Relaxed structures from a DFT study of Co on Y's site in YAl3N4 (Cm)

They can include metastable forms and reference structures, such as a clean host or a free molecule. Learned potentials proposed many of the starting structures, and made any amorphous part.

A periodic cell (Al27CoN36Y8, atomic moments summing to 3.6 μB), relaxed in r2SCAN:
72
Lattice="0 -9.8123 0 9.1326 0 5.0285 -8.6343 -4.9061 5.0669" pbc="T T T"
N 0.133 -8.404 1.237
N 0.133 -1.404 1.238
N 0.145 -4.905 1.271
Al 1.841 -8.238 2.046
Al 1.842 -1.569 2.047
Al 1.837 -4.904 2.058
Al -1.338 -8.232 2.402
Al -1.327 -4.908 2.402
Al -1.338 -1.582 2.402
N -1.214 -9.814 3.448
N -1.19 -6.568 3.374
N 4.722 -4.908 3.418
N -1.189 -3.246 3.373
N 4.76 -8.192 3.458
N 4.759 -1.626 3.457
N 1.294 -8.183 3.916
N 1.286 -4.904 3.931
N 1.295 -1.626 3.918
N -4.643 -9.809 3.966
N -4.652 -6.518 3.988
N -4.65 -3.288 3.987
Al 0.409 -6.546 4.439
Al 0.409 -3.261 4.44
Al -5.526 -11.45 4.485
Al 0.404 -9.81 4.462
Al -5.526 -8.17 4.485
Al 6.38 -8.187 4.481
Al -5.587 -4.903 4.543
Al 6.345 -4.903 4.452
Al 6.38 -1.62 4.481
Y 3.221 -8.162 5.04
Y -2.679 -6.526 5.031
Y 3.215 -4.906 5.035
Y -2.679 -3.289 5.03
Y 3.223 -1.648 5.04
Y -8.611 -11.54 5.068
Y -2.712 -9.813 5.055
Y -8.611 -8.081 5.069
N -2.568 -11.47 6.387
N 3.337 -9.812 6.374
N -2.568 -8.158 6.387
N 3.323 -6.52 6.421
N -2.516 -4.907 6.425
N 3.323 -3.291 6.421
N -5.843 -11.467 6.522
N 0.097 -9.811 6.496
N -5.844 -8.152 6.522
N 6.01 -8.175 6.502
N 0.112 -6.544 6.498
N 6.014 -4.904 6.494
N 0.112 -3.265 6.499
N 6.01 -1.632 6.5
N -5.751 -4.903 6.56
Al -0.858 -11.45 7.136
Al 5.043 -9.81 7.122
Al -0.857 -8.173 7.135
Al 5.046 -6.529 7.138
Al 5.046 -3.279 7.138
Al -0.804 -4.904 7.173
Al -4.038 -11.469 7.517
Al 1.859 -9.815 7.501
Al -4.038 -8.16 7.516
Al 1.838 -6.532 7.539
Al -4.013 -4.908 7.523
Al 1.838 -3.284 7.539
N 1.994 -11.444 8.483
N 1.993 -8.186 8.483
N 1.847 -4.909 8.619
N -1.403 -11.443 9.009
N -1.403 -8.176 9.008
N -1.276 -4.904 9.081
Co 0.463 -4.905 10.064

A periodic cell (Al27CoN36Y8, charge +2), relaxed in r2SCAN:
72
Lattice="0 -9.8123 0 9.1326 0 5.0285 -8.6343 -4.9061 5.0669" pbc="T T T"
Co -0.005 -9.817 0.012
N 0.119 -8.497 1.166
N 0.118 -1.317 1.169
N 0.146 -4.902 1.269
Al 1.907 -8.253 2.049
Al 1.908 -1.559 2.05
Al 1.843 -4.904 2.062
Al -1.404 -11.377 2.408
Al -1.403 -8.243 2.401
Al -1.347 -4.904 2.376
N -1.184 -6.583 3.326
N -1.188 -3.226 3.331
N -1.22 -9.809 3.427
N 4.711 -4.907 3.417
N 4.783 -8.194 3.477
N 4.778 -1.619 3.478
N 1.295 -8.188 3.868
N 1.284 -4.904 3.921
N 1.287 -1.623 3.865
N -4.647 -9.81 3.966
N -4.648 -6.512 4.005
N -4.651 -3.295 4.003
Al 0.399 -9.809 4.44
Al 0.416 -6.55 4.403
Al 0.412 -3.262 4.404
Al -5.528 -11.449 4.482
Al -5.526 -8.172 4.483
Al 6.378 -8.142 4.512
Al 6.336 -4.905 4.451
Al 6.374 -1.669 4.513
Al -5.538 -4.904 4.584
Y 3.216 -8.148 5.048
Y -2.655 -6.514 5.043
Y 3.206 -4.907 5.047
Y -2.662 -3.302 5.045
Y 3.208 -1.664 5.047
Y -8.611 -11.515 5.073
Y -2.716 -9.814 5.058
Y -8.61 -8.105 5.069
N -2.57 -11.476 6.38
N 3.319 -9.814 6.359
N -2.571 -8.152 6.38
N -5.863 -11.482 6.516
N 0.094 -9.811 6.472
N 5.993 -8.173 6.497
N -5.863 -8.141 6.515
N 0.119 -6.552 6.481
N 3.297 -6.508 6.451
N -2.472 -4.909 6.478
N 5.997 -4.903 6.489
N 0.121 -3.26 6.484
N 3.296 -3.303 6.452
N 5.995 -1.635 6.497
N -5.719 -4.906 6.567
Al -0.859 -11.443 7.127
Al 5.014 -9.811 7.124
Al -0.859 -8.181 7.126
Al -0.743 -4.906 7.149
Al 5.03 -6.514 7.153
Al 5.028 -3.294 7.153
Al 1.804 -13.046 7.531
Al -4.028 -11.467 7.517
Al 1.845 -9.812 7.488
Al -4.027 -8.158 7.518
Al 1.804 -6.576 7.527
Al -3.985 -4.907 7.547
N 1.974 -11.428 8.494
N 1.977 -8.195 8.492
N 1.771 -4.906 8.729
N -1.391 -11.435 9.01
N -1.391 -8.186 9.01
N -1.136 -4.904 9.145

A periodic cell (Al27CoN36Y8, charge +2, atomic moments summing to 1.8 μB), relaxed in r2SCAN:
72
Lattice="0 -9.8123 0 9.1326 0 5.0285 -8.6343 -4.9061 5.0669" pbc="T T T"
N 0.105 -8.503 1.215
N 0.104 -1.303 1.216
N 0.142 -4.901 1.257
Al 1.89 -8.254 2.065
Al 1.834 -4.904 2.063
Al 1.891 -1.555 2.065
Al -1.396 -11.375 2.418
Al -1.396 -8.244 2.416
Al -1.342 -4.902 2.375
N -1.179 -6.578 3.329
N -1.179 -3.227 3.332
N -1.22 -9.809 3.445
N 4.72 -4.907 3.414
N 4.786 -8.2 3.474
N 4.786 -1.614 3.47
N 1.298 -8.191 3.889
N 1.285 -4.904 3.923
N 1.297 -1.619 3.891
N -4.648 -9.81 3.975
N -4.657 -6.511 3.999
N -4.659 -3.298 3.999
Al 0.42 -6.551 4.41
Al 0.419 -3.258 4.411
Al -5.533 -11.45 4.483
Al 0.405 -9.812 4.462
Al -5.532 -8.172 4.483
Al 6.381 -8.139 4.509
Al 6.347 -4.905 4.453
Al 6.381 -1.672 4.507
Al -5.55 -4.906 4.576
Y -2.661 -6.521 5.032
Y 3.213 -4.906 5.039
Y -2.665 -3.294 5.033
Y 3.225 -1.655 5.048
Y -8.604 -11.536 5.08
Y -2.715 -9.816 5.069
Y 3.221 -8.156 5.051
Y -8.601 -8.08 5.077
N -2.572 -11.482 6.384
N 3.321 -9.814 6.372
N -2.571 -8.149 6.382
N 3.306 -6.511 6.437
N 3.304 -3.298 6.439
N -5.871 -11.483 6.518
N 0.089 -9.812 6.483
N 5.998 -8.176 6.499
N -5.873 -8.138 6.517
N 0.116 -6.553 6.477
N -2.482 -4.908 6.453
N 6.001 -4.903 6.491
N 0.117 -3.26 6.48
N 5.998 -1.633 6.496
N -5.735 -4.905 6.564
Al -0.859 -11.447 7.13
Al 5.017 -9.81 7.131
Al -0.859 -8.179 7.13
Al 5.032 -6.516 7.145
Al -0.752 -4.906 7.128
Al 5.031 -3.293 7.147
Al 1.81 -13.054 7.515
Al -4.031 -11.47 7.519
Al 1.842 -9.814 7.493
Al -4.03 -8.156 7.517
Al 1.811 -6.57 7.512
Al -3.988 -4.906 7.534
N 1.972 -11.436 8.492
N 1.973 -8.19 8.488
N 1.767 -4.909 8.663
N -1.383 -11.437 9.013
N -1.381 -8.186 9.014
N -1.143 -4.906 9.11
Co 0.496 -4.906 10.077

A periodic cell (Al27CoN36Y8, charge +2, atomic moments summing to 3.6 μB), relaxed in r2SCAN:
72
Lattice="0 -9.8123 0 9.1326 0 5.0285 -8.6343 -4.9061 5.0669" pbc="T T T"
N 0.115 -8.501 1.215
N 0.123 -1.309 1.216
N 0.144 -4.903 1.252
Al 1.907 -8.252 2.073
Al 1.838 -4.904 2.058
Al 1.907 -1.559 2.072
Al -1.399 -11.372 2.415
Al -1.4 -8.244 2.413
Al -1.342 -4.902 2.366
N -1.166 -6.578 3.319
N -1.166 -3.226 3.32
N -1.215 -9.808 3.439
N 4.721 -4.907 3.411
N 4.762 -8.191 3.469
N 4.761 -1.62 3.465
N 1.296 -8.188 3.893
N 1.288 -4.904 3.918
N 1.296 -1.62 3.894
N -4.644 -9.811 3.975
N -4.643 -6.52 3.998
N -4.646 -3.291 3.998
Al 0.427 -6.547 4.417
Al 6.348 -4.905 4.449
Al 0.426 -3.262 4.416
Al -5.528 -11.45 4.482
Al 0.406 -9.811 4.463
Al -5.526 -8.173 4.482
Al 6.362 -8.155 4.498
Al 6.361 -1.654 4.497
Al -5.539 -4.906 4.566
Y -2.651 -6.52 5.028
Y 3.214 -4.911 5.033
Y -2.655 -3.294 5.027
Y -8.602 -11.534 5.077
Y -2.712 -9.815 5.071
Y 3.218 -8.161 5.058
Y -8.598 -8.085 5.075
Y 3.218 -1.655 5.055
N -2.573 -11.482 6.383
N 3.322 -9.816 6.376
N -2.572 -8.147 6.383
N 3.309 -6.512 6.436
N -2.504 -4.906 6.438
N 3.308 -3.305 6.437
N -5.871 -11.481 6.513
N 0.089 -9.812 6.485
N 5.997 -8.177 6.498
N -5.87 -8.141 6.514
N 0.113 -6.546 6.492
N 6.003 -4.903 6.489
N 0.112 -3.265 6.492
N 5.998 -1.63 6.496
N -5.737 -4.905 6.562
Al -0.861 -11.446 7.134
Al 5.018 -9.811 7.131
Al -0.86 -8.177 7.135
Al 5.034 -6.518 7.146
Al -0.784 -4.905 7.139
Al 5.033 -3.292 7.146
Al 1.818 -13.066 7.522
Al -4.034 -11.469 7.516
Al 1.841 -9.814 7.492
Al -4.033 -8.157 7.518
Al 1.82 -6.559 7.52
Al -3.999 -4.904 7.533
N 1.973 -11.439 8.492
N 1.974 -8.189 8.49
N 1.826 -4.91 8.692
N -1.384 -11.444 9.017
N -1.383 -8.176 9.019
N -1.221 -4.902 9.115
Co 0.474 -4.906 10.076

A periodic cell (Al27CoN36Y8, charge +4), relaxed in r2SCAN:
72
Lattice="0 -9.8123 0 9.1326 0 5.0285 -8.6343 -4.9061 5.0669" pbc="T T T"
Y 0.041 -6.789 0.167
Y 0.041 -3.025 0.166
N 0.139 -4.906 1.169
N 0.14 -9.076 1.296
N 0.138 -0.724 1.293
Al 1.824 -4.906 2.03
Al 2.062 -8.296 2.114
Al 2.069 -1.518 2.117
Al -1.345 -4.906 2.315
Al -1.507 -11.321 2.474
Al -1.5 -8.305 2.465
N -1.143 -6.617 3.23
N -1.148 -3.197 3.234
N 4.748 -4.906 3.422
N -1.283 -9.813 3.533
N 4.755 -8.203 3.478
N 4.749 -1.609 3.48
N 1.302 -1.589 3.847
N 1.305 -8.225 3.85
N 1.289 -4.907 3.879
N -4.688 -9.809 3.997
N -4.638 -6.52 3.996
N -4.635 -3.287 3.999
Al 0.441 -6.566 4.344
Al 0.44 -3.249 4.344
Al -5.555 -11.459 4.49
Al 0.385 -9.813 4.5
Al -5.555 -8.162 4.49
Al 6.339 -8.109 4.503
Al 6.395 -4.904 4.473
Al 6.335 -1.701 4.503
Al -5.457 -4.904 4.579
Y -2.618 -6.538 5.006
Y 3.214 -4.907 5.036
Y -2.619 -3.272 5.014
Y 3.202 -11.448 5.089
Y 3.206 -8.181 5.085
Y -2.783 -9.814 5.157
N -2.558 -11.509 6.419
N 3.259 -9.814 6.439
N -2.56 -8.113 6.417
N 0.13 -6.565 6.421
N 3.301 -6.521 6.442
N -2.455 -4.91 6.42
N 3.301 -3.294 6.449
N 0.13 -3.248 6.423
N -5.895 -11.506 6.513
N 0.084 -9.811 6.51
N 5.976 -8.197 6.489
N -5.896 -8.117 6.513
N -5.634 -4.906 6.541
N 5.994 -4.905 6.487
N 5.976 -1.611 6.486
Al -0.71 -4.908 6.993
Al 5.029 -6.51 7.144
Al 5.029 -3.303 7.149
Al -0.843 -11.445 7.164
Al 4.963 -9.809 7.161
Al -0.843 -8.177 7.162
Al 1.793 -13.001 7.486
Al -4.021 -11.471 7.54
Al -4.019 -8.153 7.541
Al 1.796 -6.622 7.482
Al -3.929 -4.906 7.534
Al 1.784 -9.813 7.582
N 1.902 -11.466 8.57
N 1.902 -8.158 8.568
N 1.766 -4.902 8.585
N -1.212 -4.901 9.046
N -1.331 -11.463 9.066
N -1.332 -8.157 9.065
Co 0.416 -4.924 9.708

A periodic cell (Al27CoN36Y8, charge -2, atomic moments summing to 2 μB), relaxed in r2SCAN:
72
Lattice="0 -9.8123 0 9.1326 0 5.0285 -8.6343 -4.9061 5.0669" pbc="T T T"
N 0.145 -8.319 1.34
N 0.137 -4.924 1.256
N 0.137 -1.455 1.253
Al 1.818 -4.914 2.045
Al 1.795 -1.548 2.037
Al 1.818 -8.242 2.06
Al -1.311 -8.234 2.416
Al -1.31 -4.912 2.404
Al -1.297 -1.566 2.383
N 4.743 -8.18 3.446
N -1.202 -6.55 3.413
N 4.709 -4.906 3.43
N -1.192 -3.252 3.38
N -1.234 -9.817 3.49
N 4.729 -1.639 3.452
N 1.282 -4.906 3.933
N 1.286 -1.622 3.943
N -4.641 -9.808 3.966
N 1.298 -8.182 3.97
N -4.629 -6.537 3.985
N -4.63 -3.277 3.989
Al 0.399 -3.26 4.442
Al -5.526 -11.452 4.481
Al 0.392 -9.81 4.478
Al -5.53 -8.171 4.479
Al 6.39 -8.222 4.468
Al 0.402 -6.549 4.457
Al -5.576 -4.908 4.528
Al 6.346 -4.909 4.46
Al 6.37 -1.608 4.477
Y 3.235 -8.17 5.037
Y -2.684 -6.535 5.049
Y 3.204 -4.901 5.046
Y -2.669 -3.281 5.033
Y 3.212 -1.649 5.044
Y -2.729 -9.814 5.07
Y -8.614 -8.06 5.072
N -2.571 -11.466 6.393
N 3.352 -9.811 6.373
N -2.573 -8.167 6.406
N 3.352 -6.535 6.393
N -2.532 -4.905 6.401
N 3.33 -3.281 6.409
N -5.823 -11.459 6.52
N 0.095 -9.812 6.519
N -5.841 -8.164 6.513
N 6.016 -8.18 6.515
N 0.102 -6.548 6.505
N 6.014 -4.905 6.501
N 0.095 -3.266 6.486
N 6.007 -1.633 6.512
N -5.743 -4.902 6.562
Al -0.864 -11.456 7.148
Al 5.057 -9.812 7.123
Al 5.059 -6.54 7.137
Al 5.046 -3.271 7.138
Al -0.864 -8.172 7.156
Al -0.829 -4.901 7.224
Al -4.044 -11.465 7.517
Al 1.874 -9.81 7.506
Al -4.059 -8.162 7.518
Al 1.857 -6.533 7.515
Al -4.009 -4.909 7.525
Al 1.827 -3.302 7.558
N 2.025 -11.434 8.46
N 2.007 -8.18 8.467
N 1.969 -4.937 8.507
N -1.435 -11.445 9.006
N -1.422 -8.18 9.019
N -1.405 -4.923 9.033
Co 0.555 -14.569 9.886
Y 0.517 -11.622 10.068

A periodic cell (Al27CoN36Y8, charge -1, atomic moments summing to 2.8 μB), relaxed in r2SCAN:
72
Lattice="0 -9.8123 0 9.1326 0 5.0285 -8.6343 -4.9061 5.0669" pbc="T T T"
N 0.14 -8.341 1.263
N 0.145 -4.906 1.279
N 0.139 -1.471 1.263
Al 1.82 -8.245 2.047
Al 1.82 -1.566 2.045
Al 1.835 -4.906 2.059
Al -1.31 -8.231 2.404
Al -1.317 -4.905 2.413
Al -1.312 -1.578 2.405
N 4.747 -8.185 3.449
N -1.193 -6.559 3.392
N 4.72 -4.906 3.42
N -1.193 -3.251 3.392
N 4.746 -1.627 3.448
N -1.225 -9.811 3.472
N 1.293 -8.184 3.939
N 1.286 -4.905 3.938
N 1.293 -1.628 3.939
N -4.646 -9.81 3.964
N -4.642 -6.528 3.981
N -4.643 -3.28 3.982
Al 0.406 -6.549 4.449
Al 0.405 -3.261 4.449
Al -5.529 -11.453 4.48
Al 0.398 -9.812 4.47
Al -5.529 -8.169 4.48
Al 6.376 -8.204 4.471
Al -5.592 -4.905 4.526
Al 6.347 -4.905 4.451
Al 6.376 -1.605 4.47
Y 3.223 -8.167 5.039
Y -2.685 -6.53 5.035
Y 3.215 -4.908 5.035
Y -2.685 -3.284 5.035
Y 3.222 -1.642 5.04
Y -8.613 -11.543 5.066
Y -2.725 -9.813 5.061
Y -8.614 -8.083 5.066
N -2.568 -11.466 6.391
N 3.346 -9.811 6.374
N -2.567 -8.161 6.391
N 3.34 -6.524 6.403
N -2.529 -4.907 6.409
N 3.338 -3.288 6.403
N -5.834 -11.463 6.52
N 0.098 -9.811 6.508
N -5.835 -8.16 6.521
N 6.016 -8.179 6.506
N 0.108 -6.544 6.501
N 6.021 -4.903 6.495
N 0.108 -3.267 6.501
N 6.016 -1.63 6.504
N -5.752 -4.905 6.556
Al -0.859 -11.452 7.14
Al 5.053 -9.81 7.123
Al -0.859 -8.17 7.141
Al 5.054 -6.534 7.134
Al 5.053 -3.274 7.135
Al -0.822 -4.905 7.188
Al -4.042 -11.466 7.514
Al 1.868 -9.811 7.502
Al -4.042 -8.159 7.513
Al 1.853 -6.516 7.531
Al -4.019 -4.906 7.516
Al 1.851 -3.294 7.532
N 2.001 -11.446 8.472
N 2.002 -8.177 8.472
N 1.891 -4.906 8.571
N -1.414 -11.448 9.008
N -1.415 -8.174 9.009
N -1.332 -4.904 9.047
Co 0.452 -4.906 10.052

A periodic cell (Al27CoN36Y8, charge +1, atomic moments summing to 0.9 μB), relaxed in r2SCAN:
72
Lattice="0 -9.8123 0 9.1326 0 5.0285 -8.6343 -4.9061 5.0669" pbc="T T T"
N 0.109 -8.485 1.219
N 0.109 -1.333 1.22
N 0.145 -4.904 1.261
Al 1.858 -8.267 2.057
Al 1.834 -4.907 2.062
Al 1.856 -1.551 2.06
Al -1.37 -11.367 2.423
Al -1.369 -8.258 2.42
Al -1.333 -4.905 2.385
N -1.18 -6.579 3.339
N -1.181 -3.233 3.344
N 4.719 -4.909 3.414
N -1.242 -9.812 3.481
N 4.78 -8.208 3.468
N 4.778 -1.614 3.467
N 1.294 -8.196 3.901
N 1.284 -4.907 3.925
N 1.291 -1.623 3.905
N -4.662 -9.814 3.97
N -4.652 -6.518 3.991
N -4.652 -3.296 3.991
Al 0.416 -6.556 4.418
Al 0.413 -3.262 4.423
Al -5.538 -11.46 4.479
Al 0.391 -9.814 4.471
Al -5.539 -8.17 4.478
Al 6.383 -8.169 4.499
Al 6.346 -4.91 4.451
Al 6.383 -1.649 4.498
Al -5.566 -4.907 4.554
Y 3.22 -8.165 5.044
Y -2.664 -6.528 5.031
Y 3.21 -4.913 5.035
Y -2.667 -3.293 5.03
Y 3.219 -1.65 5.044
Y -8.61 -11.539 5.077
Y -2.742 -9.819 5.078
Y -8.612 -8.084 5.077
N -2.573 -11.487 6.39
N 3.324 -9.816 6.372
N -2.576 -8.149 6.387
N 3.312 -6.519 6.427
N -2.493 -4.91 6.443
N 3.312 -3.299 6.426
N -5.868 -11.487 6.52
N 0.089 -9.813 6.495
N 6.006 -8.186 6.501
N -5.87 -8.14 6.519
N 0.109 -6.556 6.473
N 6.006 -4.907 6.49
N 0.113 -3.263 6.479
N 6.006 -1.63 6.499
N -5.742 -4.91 6.557
Al -0.859 -11.45 7.133
Al 5.024 -9.815 7.13
Al -0.862 -8.179 7.131
Al 5.036 -6.526 7.139
Al -0.765 -4.909 7.148
Al 5.037 -3.289 7.14
Al -4.035 -11.478 7.521
Al 1.846 -9.816 7.497
Al -4.038 -8.153 7.517
Al 1.812 -6.555 7.511
Al -4.002 -4.911 7.521
Al 1.815 -3.263 7.515
N 1.974 -11.446 8.485
N 1.972 -8.185 8.483
N 1.78 -4.912 8.639
N -1.393 -11.447 9.014
N -1.395 -8.184 9.012
N -1.157 -4.908 9.094
Co 0.498 -4.911 10.079

A periodic cell (Al27CoN36Y8, charge +1, atomic moments summing to 2.7 μB), relaxed in r2SCAN:
72
Lattice="0 -9.8123 0 9.1326 0 5.0285 -8.6343 -4.9061 5.0669" pbc="T T T"
N 0.128 -8.482 1.242
N 0.145 -4.904 1.247
N 0.135 -1.325 1.243
Al 1.886 -8.258 2.07
Al 1.835 -4.905 2.055
Al 1.888 -1.552 2.07
Al -1.378 -11.369 2.417
Al -1.38 -8.25 2.417
Al -1.333 -4.903 2.375
N -1.172 -6.574 3.331
N -1.17 -3.231 3.332
N 4.722 -4.906 3.413
N -1.228 -9.81 3.464
N 4.764 -8.191 3.462
N 4.764 -1.62 3.459
N 1.3 -8.189 3.909
N 1.286 -4.904 3.92
N 1.301 -1.621 3.91
N -4.652 -9.811 3.975
N -4.646 -6.52 3.991
N -4.649 -3.289 3.991
Al 0.421 -6.549 4.422
Al 6.35 -4.904 4.448
Al 0.42 -3.26 4.423
Al -5.533 -11.454 4.481
Al 0.403 -9.811 4.467
Al -5.531 -8.169 4.481
Al 6.376 -8.18 4.484
Al -5.567 -4.907 4.549
Al 6.377 -1.628 4.484
Co 9.11 -9.812 5.033
Y -2.661 -6.522 5.024
Y 3.214 -4.91 5.033
Y -2.664 -3.292 5.022
Y -8.61 -11.548 5.075
Y -2.725 -9.814 5.075
Y 3.223 -8.166 5.052
Y -8.605 -8.072 5.074
Y 3.225 -1.648 5.052
N -2.572 -11.482 6.385
N 3.328 -9.815 6.381
N -2.57 -8.147 6.385
N 3.315 -6.515 6.425
N -2.508 -4.906 6.42
N 3.314 -3.3 6.426
N -5.867 -11.48 6.518
N 0.091 -9.812 6.492
N 6.004 -8.178 6.501
N -5.867 -8.143 6.518
N 0.111 -6.545 6.486
N 6.008 -4.903 6.489
N 0.112 -3.265 6.488
N 6.005 -1.63 6.498
N -5.734 -4.905 6.558
Al -0.859 -11.45 7.134
Al 5.029 -9.811 7.131
Al -0.858 -8.173 7.134
Al 5.038 -6.524 7.139
Al 5.036 -3.286 7.139
Al -0.796 -4.904 7.156
Al -4.036 -11.471 7.517
Al 1.847 -9.814 7.5
Al -4.035 -8.155 7.516
Al 1.826 -6.538 7.525
Al -3.997 -4.905 7.524
Al 1.825 -3.275 7.528
N 1.974 -11.444 8.489
N 1.976 -8.184 8.486
N 1.825 -4.912 8.653
N -1.393 -11.445 9.014
N -1.39 -8.174 9.015
N -1.234 -4.901 9.092

A periodic cell (Al27CoN36Y8, charge +1, atomic moments summing to 4.5 μB), relaxed in r2SCAN:
72
Lattice="0 -9.8123 0 9.1326 0 5.0285 -8.6343 -4.9061 5.0669" pbc="T T T"
N 0.128 -8.421 1.209
N 0.129 -1.389 1.21
N 0.145 -4.906 1.28
Al 1.871 -8.239 2.051
Al 1.841 -4.905 2.063
Al 1.87 -1.571 2.051
Al -1.36 -8.229 2.406
Al -1.336 -4.904 2.396
Al -1.36 -1.578 2.406
N -1.208 -9.809 3.43
N -1.188 -6.571 3.361
N 4.716 -4.907 3.417
N -1.188 -3.236 3.36
N 4.763 -8.188 3.466
N 4.762 -1.625 3.464
N 1.29 -8.183 3.896
N 1.286 -4.904 3.929
N 1.289 -1.626 3.897
N -4.638 -9.81 3.967
N -4.649 -6.519 3.994
N -4.649 -3.289 3.994
Al 0.412 -6.545 4.428
Al 6.339 -4.906 4.45
Al 0.411 -3.264 4.427
Al -5.526 -11.448 4.482
Al 0.405 -9.811 4.452
Al -5.526 -8.174 4.483
Al 6.366 -8.164 4.497
Al 6.367 -1.646 4.496
Al -5.554 -4.904 4.56
Y 3.214 -8.157 5.045
Y -2.674 -6.517 5.039
Y 3.212 -4.909 5.038
Y -2.675 -3.299 5.039
Y 3.214 -1.655 5.045
Y -8.611 -11.514 5.06
Y -2.705 -9.814 5.052
Y -8.611 -8.109 5.061
N -2.571 -11.471 6.38
N 3.337 -9.812 6.365
N -2.57 -8.158 6.381
N 3.316 -6.514 6.43
N 3.314 -3.3 6.43
N -5.853 -11.474 6.516
N 0.096 -9.812 6.486
N 6.008 -8.172 6.501
N -5.852 -8.149 6.517
N 0.116 -6.546 6.502
N -2.506 -4.908 6.452
N 6.009 -4.903 6.492
N 0.115 -3.265 6.502
N 6.007 -1.637 6.498
N -5.746 -4.905 6.561
Al -0.862 -11.447 7.132
Al 5.036 -9.811 7.123
Al -0.861 -8.177 7.133
Al 5.04 -6.521 7.144
Al 5.039 -3.287 7.144
Al -0.787 -4.905 7.157
Al -4.035 -11.465 7.513
Al 1.86 -9.812 7.488
Al -4.035 -8.161 7.514
Al 1.833 -6.549 7.532
Al -4.011 -4.906 7.537
Al 1.832 -3.263 7.533
N 1.989 -11.436 8.482
N 1.988 -8.189 8.483
N 1.838 -4.906 8.669
N -1.4 -11.442 9.008
N -1.401 -8.18 9.009
N -1.24 -4.904 9.116
Co 0.469 -4.906 10.071

A periodic cell (Al27CoN36Y8, charge +3, atomic moments summing to 0.9 μB), relaxed in r2SCAN:
72
Lattice="0 -9.8123 0 9.1326 0 5.0285 -8.6343 -4.9061 5.0669" pbc="T T T"
Y 0.039 -6.807 0.16
Y 0.041 -3.004 0.159
N 0.141 -4.905 1.15
N 0.15 -9.077 1.379
N 0.147 -0.717 1.372
Al 1.816 -4.905 2.027
Al 2.032 -8.307 2.125
Al 2.037 -1.505 2.127
Al -1.329 -4.904 2.311
Al -1.484 -11.305 2.486
Al -1.479 -8.318 2.483
N -1.125 -6.614 3.224
N -1.127 -3.194 3.225
N 4.755 -4.906 3.416
N 4.764 -8.214 3.475
N 4.762 -1.598 3.472
N -1.309 -9.812 3.585
N 1.309 -8.226 3.881
N 1.285 -4.906 3.877
N 1.307 -1.585 3.878
N -4.705 -9.81 3.999
N -4.64 -6.522 3.987
N -4.64 -3.286 3.988
Al 0.444 -6.565 4.366
Al 0.443 -3.247 4.366
Al -5.567 -11.468 4.481
Al 0.376 -9.812 4.527
Al -5.566 -8.154 4.481
Al 6.367 -8.152 4.482
Al 6.401 -4.905 4.473
Al 6.365 -1.66 4.481
Al -5.493 -4.905 4.554
Y -2.617 -6.55 4.983
Y 3.212 -4.906 5.023
Y -2.619 -3.269 4.987
Y 3.221 -11.446 5.084
Y 3.221 -8.182 5.084
Y -2.815 -9.813 5.184
N -2.562 -11.522 6.424
N 3.267 -9.814 6.445
N -2.562 -8.107 6.423
N 0.114 -6.563 6.415
N 3.309 -6.521 6.423
N -2.485 -4.91 6.355
N 0.115 -3.25 6.415
N 3.307 -3.293 6.426
N -5.908 -11.514 6.516
N 0.082 -9.813 6.527
N 5.994 -8.205 6.495
N -5.908 -8.108 6.516
N -5.646 -4.905 6.54
N 6.002 -4.904 6.487
N 5.992 -1.605 6.492
Al -0.759 -4.907 7.027
Al 5.03 -6.514 7.135
Al 5.028 -3.298 7.137
Al -0.844 -11.455 7.163
Al 4.974 -9.81 7.165
Al -0.843 -8.17 7.162
Al 1.791 -13.038 7.473
Al -4.015 -11.484 7.548
Al -4.014 -8.141 7.548
Al 1.793 -6.587 7.471
Al -3.928 -4.905 7.504
Al 1.787 -9.814 7.584
N 1.77 -4.907 8.539
N 1.895 -11.478 8.558
N 1.896 -8.149 8.557
N -1.198 -4.905 8.974
N -1.332 -11.468 9.067
N -1.331 -8.154 9.067
Co 0.447 -4.915 9.76
